Relaxed structures from a DFT study of the reaction PH3(g) + H* → PH2* + H2(g) (exchange with a surface group; the two bonds swap partners) at a surface Si atom on H-covered Si(001)-2×1, strained by −3.0% in its plane

They can include metastable forms and reference structures, such as a clean host or a free molecule. Learned potentials proposed many of the starting structures, and made any amorphous part.

A slab (H51PSi112), relaxed in r2SCAN+rVV10 with the first 64 atoms held:
164
Lattice="14.9135 0 0 0 14.9135 0 0 0 27.5" pbc="T T F"
H 1.864 0.753 6
H 5.593 0.753 6
H 9.321 0.753 6
H 13.049 0.753 6
H 1.864 2.975 6
H 5.593 2.975 6
H 9.321 2.975 6
H 13.049 2.975 6
H 1.864 4.482 6
H 5.593 4.482 6
H 9.321 4.482 6
H 13.049 4.482 6
H 1.864 6.704 6
H 5.593 6.704 6
H 9.321 6.704 6
H 13.049 6.704 6
H 1.864 8.21 6
H 5.593 8.21 6
H 9.321 8.21 6
H 13.049 8.21 6
H 1.864 10.432 6
H 5.593 10.432 6
H 9.321 10.432 6
H 13.049 10.432 6
H 1.864 11.938 6
H 5.593 11.938 6
H 9.321 11.938 6
H 13.049 11.938 6
H 1.864 14.16 6
H 5.593 14.16 6
H 9.321 14.16 6
H 13.049 14.16 6
Si 1.864 1.864 6.993
Si 5.593 1.864 6.993
Si 9.321 1.864 6.993
Si 13.049 1.864 6.993
Si 1.864 5.593 6.993
Si 5.593 5.593 6.993
Si 9.321 5.593 6.993
Si 13.049 5.593 6.993
Si 1.864 9.321 6.993
Si 5.593 9.321 6.993
Si 9.321 9.321 6.993
Si 13.049 9.321 6.993
Si 1.864 13.049 6.993
Si 5.593 13.049 6.993
Si 9.321 13.049 6.993
Si 13.049 13.049 6.993
Si 0 1.864 8.38
Si 3.728 1.864 8.38
Si 7.457 1.864 8.38
Si 11.185 1.864 8.38
Si 0 5.593 8.38
Si 3.728 5.593 8.38
Si 7.457 5.593 8.38
Si 11.185 5.593 8.38
Si 0 9.321 8.38
Si 3.728 9.321 8.38
Si 7.457 9.321 8.38
Si 11.185 9.321 8.38
Si 0 13.049 8.38
Si 3.728 13.049 8.38
Si 7.457 13.049 8.38
Si 11.185 13.049 8.38
Si 3.759 0 9.766
Si 7.424 0.001 9.765
Si 11.217 0 9.767
Si 14.881 0 9.767
Si 3.759 3.728 9.766
Si 7.425 3.728 9.765
Si 11.218 3.728 9.767
Si 14.881 3.728 9.767
Si 3.758 7.457 9.768
Si 7.428 7.458 9.768
Si 11.218 7.457 9.77
Si 14.881 7.458 9.77
Si 3.758 11.185 9.768
Si 7.428 11.184 9.768
Si 11.218 11.184 9.77
Si 14.88 11.184 9.77
Si 1.864 0 11.081
Si 9.32 0.002 11.079
Si 1.864 3.728 11.08
Si 9.32 3.727 11.079
Si 1.863 7.459 11.085
Si 9.323 7.461 11.086
Si 1.863 11.182 11.085
Si 9.323 11.181 11.086
Si 5.592 0.002 11.225
Si 13.05 -0.001 11.23
Si 5.592 3.726 11.224
Si 13.05 3.729 11.23
Si 5.593 7.457 11.225
Si 13.049 7.461 11.235
Si 5.593 11.186 11.225
Si 13.049 11.18 11.236
Si 1.864 1.864 12.435
Si 9.321 1.864 12.435
Si 1.865 5.591 12.433
Si 9.318 5.591 12.43
Si 1.858 9.321 12.445
Si 9.332 9.321 12.449
Si 1.864 13.05 12.434
Si 9.317 13.051 12.43
Si 5.592 5.589 12.644
Si 5.594 9.322 12.646
Si 5.591 13.052 12.646
Si 5.592 1.864 12.65
Si 13.049 1.864 12.653
Si 13.051 5.594 12.654
Si 13.05 9.32 12.672
Si 13.05 13.048 12.654
Si 0.091 1.864 13.939
Si 3.64 1.864 13.938
Si 7.546 1.864 13.937
Si 11.095 1.864 13.94
Si 0.093 5.592 13.939
Si 3.643 5.589 13.933
Si 7.542 5.588 13.932
Si 11.091 5.589 13.932
Si 3.644 9.322 13.935
Si 7.543 9.322 13.936
Si 0.092 13.049 13.94
Si 3.641 13.052 13.935
Si 7.542 13.053 13.933
Si 11.091 13.053 13.932
Si 0.09 9.321 13.963
Si 11.101 9.322 13.972
Si 0.669 0 15.203
Si 3.064 0 15.202
Si 8.121 0 15.201
Si 10.516 -0.001 15.201
Si 0.669 3.728 15.203
Si 3.065 3.729 15.202
Si 8.121 3.728 15.201
Si 10.516 3.729 15.202
Si 0.686 7.449 15.208
Si 10.5 7.442 15.204
Si 3.078 7.454 15.197
Si 8.108 7.453 15.197
Si 0.679 11.192 15.211
Si 3.073 11.187 15.2
Si 8.111 11.189 15.199
Si 10.504 11.201 15.207
H 0.091 0.003 16.579
H 3.644 -0.001 16.577
H 7.541 -0.001 16.576
H 0.092 3.729 16.579
H 3.645 3.73 16.576
H 7.54 3.729 16.576
H 11.095 3.734 16.577
H 0.136 7.418 16.593
H 7.529 7.449 16.573
H 11.05 7.387 16.589
H 3.66 7.451 16.572
H 0.12 11.217 16.593
H 3.657 11.19 16.574
H 7.53 11.192 16.574
H 11.061 11.255 16.589
H 11.096 14.908 16.577
P 12.882 9.181 17.873
H 11.605 9.336 18.474
H 13.147 7.963 18.552
H 13.536 9.971 18.856

A slab (H51PSi112), relaxed in r2SCAN+rVV10 with the first 64 atoms held:
164
Lattice="14.9135 0 0 0 14.9135 0 0 0 27.5" pbc="T T F"
H 1.864 0.753 6
H 5.593 0.753 6
H 9.321 0.753 6
H 13.049 0.753 6
H 1.864 2.975 6
H 5.593 2.975 6
H 9.321 2.975 6
H 13.049 2.975 6
H 1.864 4.482 6
H 5.593 4.482 6
H 9.321 4.482 6
H 13.049 4.482 6
H 1.864 6.704 6
H 5.593 6.704 6
H 9.321 6.704 6
H 13.049 6.704 6
H 1.864 8.21 6
H 5.593 8.21 6
H 9.321 8.21 6
H 13.049 8.21 6
H 1.864 10.432 6
H 5.593 10.432 6
H 9.321 10.432 6
H 13.049 10.432 6
H 1.864 11.938 6
H 5.593 11.938 6
H 9.321 11.938 6
H 13.049 11.938 6
H 1.864 14.16 6
H 5.593 14.16 6
H 9.321 14.16 6
H 13.049 14.16 6
Si 1.864 1.864 6.993
Si 5.593 1.864 6.993
Si 9.321 1.864 6.993
Si 13.049 1.864 6.993
Si 1.864 5.593 6.993
Si 5.593 5.593 6.993
Si 9.321 5.593 6.993
Si 13.049 5.593 6.993
Si 1.864 9.321 6.993
Si 5.593 9.321 6.993
Si 9.321 9.321 6.993
Si 13.049 9.321 6.993
Si 1.864 13.049 6.993
Si 5.593 13.049 6.993
Si 9.321 13.049 6.993
Si 13.049 13.049 6.993
Si 0 1.864 8.38
Si 3.728 1.864 8.38
Si 7.457 1.864 8.38
Si 11.185 1.864 8.38
Si 0 5.593 8.38
Si 3.728 5.593 8.38
Si 7.457 5.593 8.38
Si 11.185 5.593 8.38
Si 0 9.321 8.38
Si 3.728 9.321 8.38
Si 7.457 9.321 8.38
Si 11.185 9.321 8.38
Si 0 13.049 8.38
Si 3.728 13.049 8.38
Si 7.457 13.049 8.38
Si 11.185 13.049 8.38
Si 3.76 0 9.767
Si 7.424 0 9.766
Si 11.218 -0.001 9.766
Si 14.882 0 9.767
Si 3.761 3.729 9.768
Si 7.426 3.729 9.769
Si 11.216 3.73 9.769
Si 14.881 3.729 9.768
Si 3.761 7.456 9.768
Si 7.426 7.456 9.769
Si 11.216 7.455 9.769
Si 14.881 7.456 9.768
Si 3.76 11.185 9.767
Si 7.424 11.186 9.766
Si 11.218 11.186 9.766
Si 14.883 11.185 9.767
Si 1.864 0 11.082
Si 1.864 3.728 11.082
Si 9.321 3.733 11.086
Si 1.864 7.457 11.082
Si 9.32 7.451 11.086
Si 1.864 11.185 11.082
Si 9.321 11.187 11.077
Si 9.322 14.911 11.078
Si 5.592 -0.001 11.227
Si 13.05 0 11.228
Si 5.594 3.731 11.231
Si 13.048 3.73 11.231
Si 5.594 7.454 11.231
Si 13.048 7.454 11.231
Si 5.592 11.186 11.227
Si 13.05 11.186 11.227
Si 1.865 1.864 12.436
Si 9.323 1.862 12.427
Si 1.863 5.593 12.435
Si 1.865 9.321 12.436
Si 9.322 9.323 12.427
Si 1.864 13.049 12.435
Si 9.321 13.049 12.434
Si 9.319 5.592 12.452
Si 5.592 1.863 12.649
Si 5.592 9.322 12.649
Si 13.05 9.321 12.65
Si 13.05 1.864 12.651
Si 5.597 5.593 12.66
Si 13.044 5.592 12.66
Si 5.593 13.049 12.651
Si 13.049 13.049 12.652
Si 0.089 1.864 13.939
Si 3.64 1.864 13.939
Si 7.548 1.863 13.927
Si 11.095 1.865 13.933
Si 0.089 5.592 13.94
Si 3.638 5.593 13.939
Si 0.089 9.321 13.939
Si 3.64 9.321 13.939
Si 7.548 9.322 13.928
Si 11.095 9.322 13.93
Si 0.089 13.049 13.939
Si 3.639 13.049 13.938
Si 7.546 13.049 13.938
Si 11.096 13.049 13.938
Si 7.545 5.591 13.963
Si 11.094 5.591 13.96
Si 0.667 0 15.203
Si 3.062 0 15.203
Si 8.123 0.002 15.198
Si 10.518 0.002 15.199
Si 0.667 3.728 15.203
Si 3.062 3.728 15.203
Si 8.123 3.713 15.211
Si 10.518 3.717 15.215
Si 0.667 7.457 15.203
Si 3.062 7.457 15.203
Si 8.125 7.471 15.209
Si 10.521 7.468 15.211
Si 0.667 11.185 15.203
Si 3.062 11.185 15.203
Si 8.124 11.183 15.198
Si 10.519 11.183 15.199
H 0.088 -0.001 16.579
H 3.641 0 16.579
H 7.543 0.007 16.573
H 11.096 0.004 16.575
H 0.088 3.727 16.579
H 3.642 3.729 16.579
H 7.519 3.666 16.574
H 11.116 3.685 16.581
H 0.088 7.457 16.579
H 3.641 7.457 16.579
H 7.523 7.518 16.574
H 11.12 7.504 16.577
H 0.088 11.185 16.579
H 3.641 11.186 16.579
H 7.544 11.177 16.574
H 11.097 11.18 16.575
P 9.133 5.66 18.414
H 7.806 5.568 18.906
H 9.411 6.851 19.135
H 9.662 4.82 19.427

A slab (H49PSi112), relaxed in r2SCAN+rVV10 with the first 64 atoms held:
162
Lattice="14.9135 0 0 0 14.9135 0 0 0 27.5" pbc="T T F"
H 1.864 0.753 6
H 5.593 0.753 6
H 9.321 0.753 6
H 13.049 0.753 6
H 1.864 2.975 6
H 5.593 2.975 6
H 9.321 2.975 6
H 13.049 2.975 6
H 1.864 4.482 6
H 5.593 4.482 6
H 9.321 4.482 6
H 13.049 4.482 6
H 1.864 6.704 6
H 5.593 6.704 6
H 9.321 6.704 6
H 13.049 6.704 6
H 1.864 8.21 6
H 5.593 8.21 6
H 9.321 8.21 6
H 13.049 8.21 6
H 1.864 10.432 6
H 5.593 10.432 6
H 9.321 10.432 6
H 13.049 10.432 6
H 1.864 11.938 6
H 5.593 11.938 6
H 9.321 11.938 6
H 13.049 11.938 6
H 1.864 14.16 6
H 5.593 14.16 6
H 9.321 14.16 6
H 13.049 14.16 6
Si 1.864 1.864 6.993
Si 5.593 1.864 6.993
Si 9.321 1.864 6.993
Si 13.049 1.864 6.993
Si 1.864 5.593 6.993
Si 5.593 5.593 6.993
Si 9.321 5.593 6.993
Si 13.049 5.593 6.993
Si 1.864 9.321 6.993
Si 5.593 9.321 6.993
Si 9.321 9.321 6.993
Si 13.049 9.321 6.993
Si 1.864 13.049 6.993
Si 5.593 13.049 6.993
Si 9.321 13.049 6.993
Si 13.049 13.049 6.993
Si 0 1.864 8.38
Si 3.728 1.864 8.38
Si 7.457 1.864 8.38
Si 11.185 1.864 8.38
Si 0 5.593 8.38
Si 3.728 5.593 8.38
Si 7.457 5.593 8.38
Si 11.185 5.593 8.38
Si 0 9.321 8.38
Si 3.728 9.321 8.38
Si 7.457 9.321 8.38
Si 11.185 9.321 8.38
Si 0 13.049 8.38
Si 3.728 13.049 8.38
Si 7.457 13.049 8.38
Si 11.185 13.049 8.38
Si 3.76 0 9.768
Si 7.425 0 9.768
Si 11.217 0 9.768
Si 14.882 0 9.768
Si 3.76 3.728 9.767
Si 7.424 3.729 9.768
Si 11.217 3.728 9.766
Si 14.882 3.728 9.767
Si 3.76 7.457 9.768
Si 7.425 7.457 9.768
Si 11.216 7.457 9.768
Si 14.882 7.457 9.768
Si 3.761 11.185 9.768
Si 7.425 11.185 9.768
Si 11.217 11.185 9.767
Si 14.882 11.185 9.767
Si 1.864 0 11.082
Si 9.321 0 11.082
Si 1.864 3.729 11.082
Si 9.321 3.728 11.08
Si 1.864 7.457 11.082
Si 9.32 7.457 11.083
Si 1.865 11.185 11.082
Si 9.321 11.186 11.081
Si 5.592 0 11.229
Si 13.049 0 11.23
Si 5.592 3.729 11.229
Si 13.049 3.728 11.228
Si 5.593 7.457 11.23
Si 13.049 7.457 11.229
Si 5.593 11.184 11.231
Si 13.05 11.187 11.227
Si 1.864 1.864 12.436
Si 9.322 1.865 12.434
Si 1.864 5.593 12.436
Si 9.32 5.591 12.434
Si 1.865 9.321 12.436
Si 9.322 9.322 12.435
Si 1.864 13.049 12.436
Si 9.322 13.049 12.435
Si 5.592 1.864 12.652
Si 13.049 1.865 12.653
Si 5.591 5.593 12.653
Si 13.048 5.591 12.65
Si 5.594 9.319 12.656
Si 13.049 9.323 12.65
Si 5.593 13.049 12.653
Si 13.049 13.05 12.653
Si 0.089 1.864 13.939
Si 3.639 1.864 13.94
Si 7.546 1.864 13.937
Si 11.095 1.865 13.94
Si 0.087 5.591 13.937
Si 3.638 5.593 13.941
Si 7.546 5.593 13.937
Si 11.095 5.592 13.937
Si 0.088 9.323 13.937
Si 3.639 9.321 13.941
Si 7.55 9.32 13.941
Si 11.097 9.326 13.938
Si 0.09 13.049 13.939
Si 3.639 13.049 13.94
Si 7.547 13.047 13.938
Si 11.095 13.049 13.94
Si 0.666 0 15.204
Si 3.062 0 15.204
Si 8.122 -0.001 15.202
Si 10.518 0.001 15.204
Si 0.666 3.728 15.204
Si 3.061 3.728 15.205
Si 8.121 3.728 15.201
Si 10.517 3.73 15.204
Si 0.657 7.457 15.2
Si 3.051 7.457 15.202
Si 8.123 7.454 15.21
Si 10.518 7.459 15.195
Si 0.666 11.185 15.204
Si 3.062 11.186 15.205
Si 8.122 11.186 15.208
Si 10.518 11.186 15.207
H 0.087 0 16.579
H 3.641 0.001 16.58
H 7.543 0 16.578
H 11.096 0.002 16.579
H 0.086 3.729 16.579
H 3.641 3.73 16.58
H 7.541 3.719 16.577
H 11.094 3.731 16.581
H 0.081 7.457 16.576
H 3.614 7.458 16.584
H 11.086 7.456 16.576
H 0.086 11.184 16.579
H 3.641 11.185 16.581
H 7.54 11.195 16.581
H 11.1 11.186 16.581
H 6.021 7.274 17.011
P 7.365 7.602 17.343
H 7.7 6.257 17.664
